Relaxed structures from a DFT study of one H2 molecule in amorphous HfO2

They can include metastable forms, forms that only their symmetry keeps from distorting, and reference structures, such as a clean host or a free molecule. Many lattices were held, and may come from another functional. Learned potentials proposed many of the starting structures, and made any amorphous part.

A cell of the film with one added H2 (2 H, 36 Hf and 72 O atoms), relaxed in r2SCAN+rVV10:
110
Lattice="11.1185 0.2021 -0.3228 0.2036 11.0423 -0.1476 -0.3226 -0.1472 10.8164" pbc="T T T"
O 3.293 0.925 -0.098
O 3.498 6.932 0.045
O 10.129 9.825 -0.043
Hf 1.137 1.319 0.29
O 2.003 3.343 0.263
Hf 8.53 8.482 0.4
O 5.181 10.152 0.398
Hf 6.954 5.36 0.533
Hf 5.071 8.071 0.49
O 0.09 5.559 0.562
O 5.877 3.645 0.726
O 1.812 10.333 0.733
Hf 3.968 2.77 0.846
O 8.282 1.364 0.865
Hf 2.148 5.609 0.883
O 8.698 4.38 0.991
Hf 6.652 0.223 1.147
Hf 0.609 8.76 1.271
O 8.135 6.725 1.461
Hf 9.668 2.66 1.601
O 5.559 6.366 1.649
Hf 3.591 10.78 1.577
O 10.142 7.971 1.665
Hf 9.908 5.914 1.849
O 7.111 9.195 1.819
O 3.527 4.537 1.941
O 4.964 1.245 2.01
O -0.032 1.038 2.122
O 3.918 8.775 2.067
O 2.394 1.533 2.175
O 1.755 7.155 2.166
O 11.013 4.176 2.27
H 7.012 3.041 2.357
H 7.402 3.031 2.998
O 7.149 0.414 3.146
O 0.9 9.469 3.239
Hf 4.951 5.331 3.276
O 3.113 10.568 3.625
Hf 2.72 8.384 3.734
Hf 1.09 0.615 3.814
O 9.502 2.66 3.763
O 9.589 5.755 3.844
Hf 7.255 9.582 3.832
Hf 5.429 1.344 4.021
O 4.851 3.355 3.989
O 6.825 5.323 4.1
O 4.044 6.872 4.055
O 8.995 8.415 4.196
O 10.245 0.216 4.274
Hf 10.925 4.1 4.294
O 1.748 4.903 4.628
Hf 10.76 9.324 4.633
O 5.548 10.483 4.596
O 1.249 2.39 4.798
O 6.56 8.035 5.047
O 6.891 2.031 5.098
Hf 8.173 6.649 5.091
O 1.117 7.652 5.092
Hf 8.867 1.407 5.268
Hf 3.045 3.46 5.308
O 3.832 1.552 5.387
O 8.099 10.573 5.48
O 4.526 5.05 5.63
O 3.694 8.714 5.599
O 1.681 10.812 5.662
Hf 6.407 3.902 5.78
Hf 3.831 10.693 5.911
O 10.808 5.146 5.997
Hf 4.776 7.056 6.132
O 8.44 3.413 6.271
Hf 1.33 6.042 6.317
O 10.678 9.746 6.545
O 6.939 5.713 6.582
O 10.182 1.58 6.818
O 8.528 7.683 6.899
Hf 7.208 9.436 6.943
O 2.35 4.03 7.061
O 5.52 3.069 7.332
O 3.072 6.751 7.312
O 5.519 10.498 7.409
O 5.963 7.839 7.621
Hf 0.783 0.037 7.755
O 2.907 0.142 7.903
O 0.323 6.98 7.931
Hf 9.364 3.13 8.008
O 8.572 10.055 8.206
Hf 7.41 6.544 8.421
Hf 10.439 9 8.44
O 8.873 5.079 8.504
O 1.449 9.279 8.491
O -0.038 3.839 8.803
O 7.849 2.052 8.885
Hf 1.956 3.436 8.946
O 1.165 1.6 9.018
O 10.797 11.024 8.989
Hf 10.655 5.927 9.089
Hf 2.316 7.545 9.059
Hf 5.88 2.886 9.228
Hf 4.428 10.696 9.196
O 6.465 4.856 9.369
O 9.074 7.457 9.449
O 3.972 8.691 9.422
O 3.857 3.138 9.643
O 1.706 5.431 9.564
Hf 8.718 0.396 9.896
O 5.548 1.055 10.117
O 6.511 7.256 10.286
O 0.552 7.687 10.286
O 10.035 2.165 10.43
O 7.399 10.051 10.357

A cell of the film with one added H2 (2 H, 36 Hf and 72 O atoms), relaxed in r2SCAN+rVV10:
110
Lattice="11.1185 0.2021 -0.3228 0.2036 11.0423 -0.1476 -0.3226 -0.1472 10.8164" pbc="T T T"
O 3.317 0.959 -0.098
O 10.131 9.814 -0.089
O 3.481 6.959 0.037
O 11.173 5.757 0.223
Hf 1.15 1.335 0.268
O 1.996 3.353 0.269
Hf 8.523 8.469 0.38
O 5.189 10.164 0.382
Hf 5.068 8.082 0.465
Hf 6.941 5.321 0.648
O 1.814 10.354 0.707
O 8.274 1.396 0.857
Hf 2.104 5.654 0.871
Hf 3.936 2.829 0.981
Hf 6.662 0.228 1.148
O 8.675 4.36 1.107
Hf 0.602 8.785 1.261
O 5.754 3.85 1.358
O 8.136 6.724 1.468
Hf 9.694 2.656 1.609
O 10.133 7.984 1.647
Hf 3.593 10.791 1.555
O 5.557 6.477 1.667
O 7.122 9.202 1.809
Hf 9.915 5.919 1.867
O 4.969 1.232 2.01
O 3.36 4.587 2.024
O 3.903 8.79 2.037
O -0.007 1.03 2.113
O 2.416 1.564 2.173
O 1.72 7.177 2.158
O 11.028 4.185 2.279
O 7.153 0.414 3.139
Hf 4.976 5.269 3.173
O 0.909 9.479 3.224
O 3.124 10.578 3.606
O 9.484 2.665 3.737
Hf 2.737 8.36 3.702
Hf 1.102 0.612 3.813
Hf 7.262 9.577 3.825
O 9.614 5.773 3.864
Hf 5.405 1.326 4.017
O 4.811 3.331 3.998
O 4.047 6.829 4.002
O 6.841 5.296 4.088
O 9.002 8.423 4.205
O 10.248 0.223 4.257
Hf 10.924 4.084 4.306
Hf 10.773 9.335 4.628
O 5.555 10.47 4.602
O 1.732 4.889 4.659
O 1.249 2.38 4.807
O 6.9 2.062 5.003
O 6.564 8.015 5.029
Hf 8.179 6.645 5.095
O 1.101 7.646 5.065
Hf 8.858 1.405 5.242
Hf 3.052 3.461 5.325
O 3.815 1.532 5.39
O 3.706 8.706 5.548
O 8.088 10.581 5.481
O 4.537 5.042 5.647
Hf 6.421 3.911 5.711
O 1.679 10.781 5.652
Hf 3.828 10.678 5.904
O 10.797 5.104 6.027
Hf 4.772 7.047 6.076
O 8.433 3.371 6.264
Hf 1.301 6.055 6.302
O 10.673 9.75 6.542
O 6.973 5.673 6.586
O 10.219 1.587 6.773
O 8.518 7.668 6.907
Hf 7.203 9.422 6.941
O 2.398 4.018 7.098
O 5.481 3.012 7.245
O 3.005 6.821 7.232
O 5.523 10.494 7.414
O 5.966 7.806 7.591
Hf 0.782 0.047 7.743
O 2.908 0.138 7.895
O 0.298 6.995 7.921
Hf 9.418 3.115 7.979
O 8.565 10.047 8.203
H 4.21 5.524 8.325
Hf 7.415 6.507 8.426
Hf 10.434 9.004 8.441
O 8.892 5.058 8.47
O 1.434 9.292 8.501
O 7.879 2.021 8.816
O 0.01 3.824 8.814
H 4.684 5.517 8.899
O 1.197 1.61 9.007
Hf 2.02 3.441 8.988
Hf 2.31 7.56 9.037
O 10.787 11.052 8.965
Hf 5.913 2.817 9.089
Hf 10.661 5.915 9.063
Hf 4.426 10.709 9.197
O 9.065 7.437 9.437
O 3.969 8.705 9.39
O 6.562 4.692 9.508
O 1.712 5.443 9.541
O 3.961 3.227 9.807
Hf 8.716 0.4 9.888
O 5.584 1.073 10.096
O 6.503 7.211 10.264
O 0.556 7.679 10.287
O 10.038 2.175 10.419
O 7.405 10.053 10.358

A cell of the film with one added H2 (2 H, 36 Hf and 72 O atoms), relaxed in r2SCAN+rVV10:
110
Lattice="11.1185 0.2021 -0.3228 0.2036 11.0423 -0.1476 -0.3226 -0.1472 10.8164" pbc="T T T"
O 10.159 9.764 -0.175
O 3.303 0.962 -0.097
O 3.511 6.943 0.029
O 11.18 5.736 0.213
Hf 1.139 1.335 0.265
O 1.992 3.353 0.265
Hf 8.515 8.459 0.362
O 5.176 10.177 0.38
Hf 5.085 8.095 0.478
Hf 6.919 5.323 0.609
O 1.799 10.352 0.708
O 8.277 1.385 0.869
Hf 2.113 5.654 0.863
Hf 3.931 2.826 0.966
Hf 6.64 0.237 1.143
O 8.657 4.35 1.063
O 5.756 3.834 1.31
Hf 0.611 8.769 1.264
O 8.123 6.713 1.445
Hf 9.686 2.664 1.61
O 10.136 7.951 1.605
Hf 3.579 10.791 1.556
O 5.559 6.464 1.659
Hf 9.899 5.903 1.837
O 7.057 9.166 1.797
O 4.944 1.236 2.016
O 3.368 4.584 2.015
O 3.891 8.789 2.032
O -0.035 1.013 2.122
O 2.39 1.558 2.173
O 1.728 7.174 2.159
H 9.425 9.954 2.222
H 9.514 10.695 2.224
O 11.02 4.178 2.269
O 7.108 0.408 3.127
Hf 4.979 5.268 3.173
O 0.901 9.47 3.236
O 3.127 10.572 3.611
O 9.483 2.673 3.747
Hf 2.738 8.358 3.711
Hf 1.105 0.616 3.824
O 9.604 5.768 3.833
Hf 7.264 9.57 3.808
Hf 5.4 1.321 4.02
O 4.809 3.325 3.985
O 4.053 6.827 4.001
O 6.845 5.287 4.083
O 9.024 8.428 4.205
O 10.297 0.259 4.331
Hf 10.928 4.105 4.298
O 5.566 10.462 4.62
O 1.736 4.895 4.659
Hf 10.792 9.346 4.667
O 1.246 2.388 4.805
O 6.909 2.068 4.985
O 6.577 8.012 5.013
Hf 8.19 6.647 5.086
O 1.122 7.653 5.099
Hf 8.87 1.422 5.271
Hf 3.055 3.456 5.319
O 3.806 1.525 5.39
O 8.104 10.588 5.466
O 4.542 5.031 5.636
O 3.708 8.692 5.564
Hf 6.426 3.908 5.704
O 1.693 10.765 5.662
Hf 3.838 10.668 5.91
O 10.786 5.155 6.002
Hf 4.781 7.032 6.083
O 8.426 3.365 6.297
Hf 1.325 6.046 6.325
O 6.972 5.675 6.574
O 10.68 9.759 6.575
O 10.219 1.595 6.807
O 8.517 7.666 6.896
Hf 7.214 9.426 6.926
O 2.382 4.018 7.086
O 5.471 2.997 7.227
O 3.075 6.757 7.293
O 5.53 10.492 7.422
O 5.967 7.807 7.585
Hf 0.787 0.048 7.752
O 2.913 0.146 7.896
O 0.326 7.001 7.934
Hf 9.409 3.109 8.018
O 8.561 10.054 8.2
Hf 7.409 6.511 8.416
O 8.872 5.044 8.513
Hf 10.452 9.015 8.487
O 1.443 9.299 8.533
O 7.854 2.027 8.844
O 0.007 3.837 8.783
O 1.196 1.615 9.011
Hf 2.014 3.445 8.979
Hf 2.332 7.551 9.049
O 10.79 11.08 8.975
Hf 5.884 2.837 9.077
Hf 10.66 5.917 9.061
Hf 4.424 10.712 9.196
O 6.452 4.753 9.448
O 9.067 7.429 9.426
O 3.981 8.708 9.398
O 1.717 5.437 9.541
O 3.945 3.239 9.784
Hf 8.71 0.403 9.887
O 5.567 1.089 10.104
O 6.511 7.237 10.253
O 0.583 7.651 10.305
O 10.03 2.193 10.417
O 7.418 10.059 10.378

A cell of the film with one added H2 (2 H, 36 Hf and 72 O atoms), relaxed in r2SCAN+rVV10:
110
Lattice="11.1185 0.2021 -0.3228 0.2036 11.0423 -0.1476 -0.3226 -0.1472 10.8164" pbc="T T T"
O 10.453 9.817 -0.375
O 10.519 2.065 -0.317
O 8.046 10.33 -0.325
O 3.517 1.006 -0.052
O 3.686 6.852 -0.067
O 2.089 3.345 0.306
Hf 1.332 1.392 0.428
Hf 5.16 8.109 0.447
Hf 8.728 8.543 0.378
O 5.396 10.203 0.378
O 0.116 5.488 0.645
Hf 7.071 5.414 0.682
O 1.995 10.411 0.745
O 8.287 1.605 0.807
Hf 2.181 5.724 0.827
Hf 4.072 2.876 1.001
O 8.802 4.445 1.116
Hf 6.855 0.291 1.213
Hf 0.781 8.819 1.191
O 5.857 3.917 1.318
O 8.314 6.8 1.477
Hf 9.816 2.713 1.563
Hf 3.795 10.818 1.591
O 5.682 6.545 1.698
O 10.301 8.107 1.68
O 7.271 9.254 1.797
O 3.42 4.621 2.015
Hf 10.047 5.942 1.996
O 4.025 8.805 2.022
O 5.155 1.254 2.075
O 0.153 1.092 2.21
O 2.615 1.588 2.224
O 1.888 7.179 2.196
O 11.049 4.154 2.435
Hf 4.999 5.306 3.147
O 7.355 0.415 3.249
O 1.065 9.437 3.217
O 9.332 2.594 3.552
O 3.281 10.561 3.633
Hf 2.833 8.368 3.727
Hf 1.235 0.555 3.843
Hf 7.304 9.38 3.802
O 4.94 3.326 3.968
O 9.739 5.707 3.998
O 4.152 6.875 4.031
O 10.571 11.122 3.98
Hf 5.559 1.343 4.101
O 6.808 5.397 4.089
O 8.996 8.174 4.123
Hf 10.777 3.875 4.488
Hf 10.754 9.15 4.46
O 1.286 2.353 4.742
O 5.71 10.466 4.702
O 1.635 4.844 4.752
Hf 8.84 1.154 4.875
O 1.146 7.574 5.071
O 6.574 7.972 5.1
O 7.016 2.135 5.168
Hf 8.214 6.438 5.209
Hf 3.023 3.431 5.268
O 8.282 10.31 5.319
O 3.927 1.546 5.395
O 4.43 5.01 5.557
O 3.74 8.723 5.618
Hf 6.335 4.008 5.694
O 1.797 10.892 5.701
Hf 3.913 10.693 5.941
O 8.375 4.358 5.951
O 10.105 2.234 6.057
Hf 4.799 6.995 6.115
O 10.872 4.914 6.269
Hf 1.305 5.992 6.36
O 10.784 9.626 6.359
O 6.544 5.821 6.717
Hf 7.075 9.422 6.821
H 7.807 1.224 6.92
O 8.517 7.644 6.934
H 8.35 0.718 7.034
O 2.439 3.823 7.103
O 5.59 3.074 7.302
O 3.037 6.724 7.292
O 5.574 10.653 7.398
Hf 9.453 3.528 7.533
Hf 1.099 10.954 7.638
O 5.905 7.968 7.678
O 2.962 -0.018 7.974
O 0.291 6.993 7.991
Hf 10.23 9.018 8.237
O 8.364 9.973 8.176
O 8.894 5.25 8.431
O 10.239 0.167 8.475
Hf 7.36 6.633 8.461
O 8.085 2.393 8.736
O 1.275 9.274 8.703
Hf 2.017 3.363 9.004
O -0.069 3.736 8.974
O 1.252 1.485 9.087
Hf 6.017 2.946 9.137
Hf 2.345 7.539 9.067
Hf 10.701 5.915 9.161
Hf 4.56 10.761 9.238
O 6.531 4.884 9.533
O 1.743 5.364 9.481
O 9.159 7.479 9.467
O 3.925 8.791 9.466
Hf 8.746 0.619 9.742
O 4.013 3.238 9.799
O 5.813 1.109 10.024
O 6.633 7.371 10.315
O 0.834 7.406 10.501

A cell of the film with one added H2 (2 H, 36 Hf and 72 O atoms), relaxed in r2SCAN+rVV10:
110
Lattice="11.1185 0.2021 -0.3228 0.2036 11.0423 -0.1476 -0.3226 -0.1472 10.8164" pbc="T T T"
O 10.397 9.754 -0.368
O 10.429 2.05 -0.322
O 8.002 10.316 -0.296
O 3.619 6.802 -0.068
O 3.465 0.982 -0.017
O 2.026 3.337 0.319
O 11.162 5.643 0.316
Hf 8.66 8.52 0.4
O 5.34 10.176 0.389
Hf 1.252 1.368 0.454
Hf 5.072 8.081 0.451
Hf 6.99 5.397 0.685
O 8.175 1.628 0.768
Hf 2.106 5.683 0.839
O 1.917 10.396 0.767
Hf 4.002 2.855 1.024
O 8.731 4.442 1.088
Hf 6.786 0.278 1.216
Hf 0.723 8.779 1.194
O 5.777 3.909 1.343
Hf 9.721 2.704 1.535
O 8.225 6.783 1.509
Hf 3.73 10.794 1.605
O 5.603 6.532 1.703
O 10.238 8.064 1.681
O 7.234 9.265 1.844
O 3.344 4.591 2.05
Hf 9.972 5.93 1.985
O 3.919 8.776 2.002
O 5.086 1.239 2.096
O 0.05 1.08 2.225
O 2.535 1.565 2.248
O 1.812 7.133 2.212
O 10.965 4.139 2.427
Hf 4.931 5.3 3.158
O 0.989 9.408 3.21
O 7.293 0.439 3.259
O 9.218 2.611 3.522
O 3.197 10.525 3.634
Hf 2.759 8.34 3.74
Hf 1.155 0.524 3.831
Hf 7.255 9.413 3.849
O 4.898 3.317 3.992
O 9.666 5.727 3.993
O 4.117 6.891 4.029
O 10.486 11.095 3.993
Hf 5.492 1.342 4.128
O 6.738 5.406 4.101
O 8.953 8.236 4.194
Hf 10.672 3.872 4.458
Hf 10.746 9.136 4.5
O 1.188 2.328 4.741
O 1.562 4.817 4.74
O 5.601 10.455 4.651
Hf 8.739 1.146 4.827
O 1.118 7.538 5.092
O 6.524 7.989 5.128
Hf 8.143 6.451 5.22
O 6.93 2.094 5.268
Hf 2.962 3.442 5.276
O 3.814 1.531 5.383
O 8.132 10.414 5.426
O 4.354 5.018 5.527
O 3.677 8.702 5.632
Hf 6.269 4.002 5.696
O 1.702 10.769 5.678
O 8.301 4.381 5.938
Hf 3.832 10.668 5.927
O 9.911 2.217 6.034
Hf 4.734 6.991 6.129
O 10.801 4.868 6.256
Hf 1.255 5.93 6.384
O 10.709 9.601 6.397
H 1.089 1.715 6.519
O 6.468 5.811 6.726
Hf 7.015 9.415 6.876
O 8.449 7.626 6.968
O 2.377 3.895 7.11
H 0.964 1.943 7.225
O 5.431 3.116 7.291
O 2.983 6.705 7.304
O 5.48 10.621 7.394
Hf 9.351 3.503 7.51
O 5.834 7.944 7.71
Hf 1.031 10.908 7.661
O 2.885 -0.008 7.964
O 0.225 6.945 7.998
O 8.309 9.966 8.212
Hf 10.167 8.981 8.274
O 8.813 5.208 8.447
O 10.195 0.134 8.509
Hf 7.286 6.604 8.478
O 7.978 2.289 8.6
O 1.215 9.224 8.724
O -0.139 3.678 8.938
Hf 1.95 3.324 9.02
Hf 5.923 2.911 9.102
Hf 2.277 7.494 9.076
O 1.204 1.423 9.202
Hf 10.628 5.864 9.161
Hf 4.471 10.738 9.245
O 6.459 4.834 9.537
O 1.669 5.313 9.489
O 9.086 7.434 9.49
O 3.841 8.769 9.481
Hf 8.653 0.611 9.697
O 3.944 3.198 9.809
O 5.742 1.068 9.991
O 6.56 7.338 10.334
O 0.77 7.352 10.511

A cell of the film (36 Hf and 72 O atoms), relaxed in r2SCAN+rVV10:
108
Lattice="11.1185 0.2021 -0.3228 0.2036 11.0423 -0.1476 -0.3226 -0.1472 10.8164" pbc="T T T"
O 10.241 9.849 -0.168
O 3.414 0.967 -0.092
O 3.516 6.902 -0.003
Hf 1.217 1.343 0.334
O 2.023 3.331 0.278
O 11.178 5.766 0.288
Hf 8.603 8.534 0.38
O 5.292 10.179 0.381
Hf 5.064 8.089 0.451
Hf 6.971 5.372 0.668
O 1.891 10.365 0.717
O 8.266 1.509 0.785
Hf 2.119 5.633 0.871
Hf 4.002 2.824 0.963
O 8.704 4.407 1.128
Hf 6.764 0.259 1.186
Hf 0.661 8.795 1.231
O 5.777 3.879 1.339
O 8.188 6.773 1.479
Hf 9.747 2.682 1.55
Hf 3.691 10.799 1.573
O 5.571 6.5 1.673
O 10.189 8.038 1.677
O 7.214 9.271 1.822
Hf 9.944 5.949 1.944
O 3.355 4.549 2.045
O 3.939 8.79 2.023
O 5.072 1.228 2.067
O 1.782 7.16 2.141
O 0.06 1.046 2.16
O 2.503 1.559 2.17
O 11.03 4.178 2.32
O 7.32 0.439 3.232
Hf 4.947 5.277 3.158
O 0.979 9.4 3.232
O 9.427 2.597 3.636
O 3.169 10.544 3.609
Hf 2.773 8.35 3.719
Hf 1.146 0.538 3.812
Hf 7.271 9.435 3.841
O 4.943 3.308 3.995
O 9.707 5.744 3.957
O 4.106 6.871 4.005
O 10.491 11.082 3.986
Hf 5.557 1.333 4.087
O 6.774 5.39 4.082
O 8.983 8.254 4.224
Hf 10.854 3.962 4.343
Hf 10.766 9.156 4.583
O 5.598 10.451 4.578
O 1.646 4.835 4.693
O 1.256 2.33 4.753
Hf 8.836 1.158 4.952
O 1.138 7.549 5.103
O 6.547 7.989 5.102
O 6.998 2.089 5.237
Hf 8.171 6.451 5.202
Hf 3.024 3.416 5.281
O 3.882 1.525 5.361
O 8.126 10.431 5.426
O 4.399 5.019 5.513
O 3.696 8.707 5.598
Hf 6.312 3.983 5.684
O 1.726 10.839 5.664
Hf 3.868 10.675 5.904
O 8.361 4.302 5.953
Hf 4.781 7.005 6.1
O 10.868 4.812 6.193
O 10.024 1.846 6.404
Hf 1.308 5.937 6.374
O 10.69 9.709 6.466
O 6.515 5.792 6.694
O 8.441 7.589 6.939
Hf 7.147 9.397 6.921
O 2.398 3.924 7.084
O 5.448 3.089 7.258
O 3.031 6.702 7.296
O 5.55 10.59 7.382
Hf 9.423 3.482 7.512
Hf 0.839 -0.02 7.743
O 5.884 7.939 7.684
O 2.928 0.048 7.923
O 0.247 6.94 7.905
O 8.514 10.045 8.165
Hf 10.378 9.018 8.414
O 8.824 5.192 8.467
Hf 7.295 6.578 8.467
O 1.39 9.259 8.511
O 8.001 2.255 8.627
O 10.687 11.093 8.747
O -0.097 3.789 8.923
O 1.22 1.566 9.003
Hf 1.98 3.414 8.993
Hf 2.305 7.529 9.044
Hf 5.958 2.892 9.07
Hf 10.618 5.937 9.135
Hf 4.497 10.726 9.206
O 3.909 8.745 9.438
O 6.461 4.81 9.518
O 1.671 5.413 9.536
O 9.061 7.489 9.46
Hf 8.704 0.566 9.74
O 3.955 3.246 9.783
O 5.684 1.119 10.049
O 6.526 7.302 10.313
O 0.57 7.634 10.283
O 7.514 10.133 10.383
O 10.113 2.056 10.48
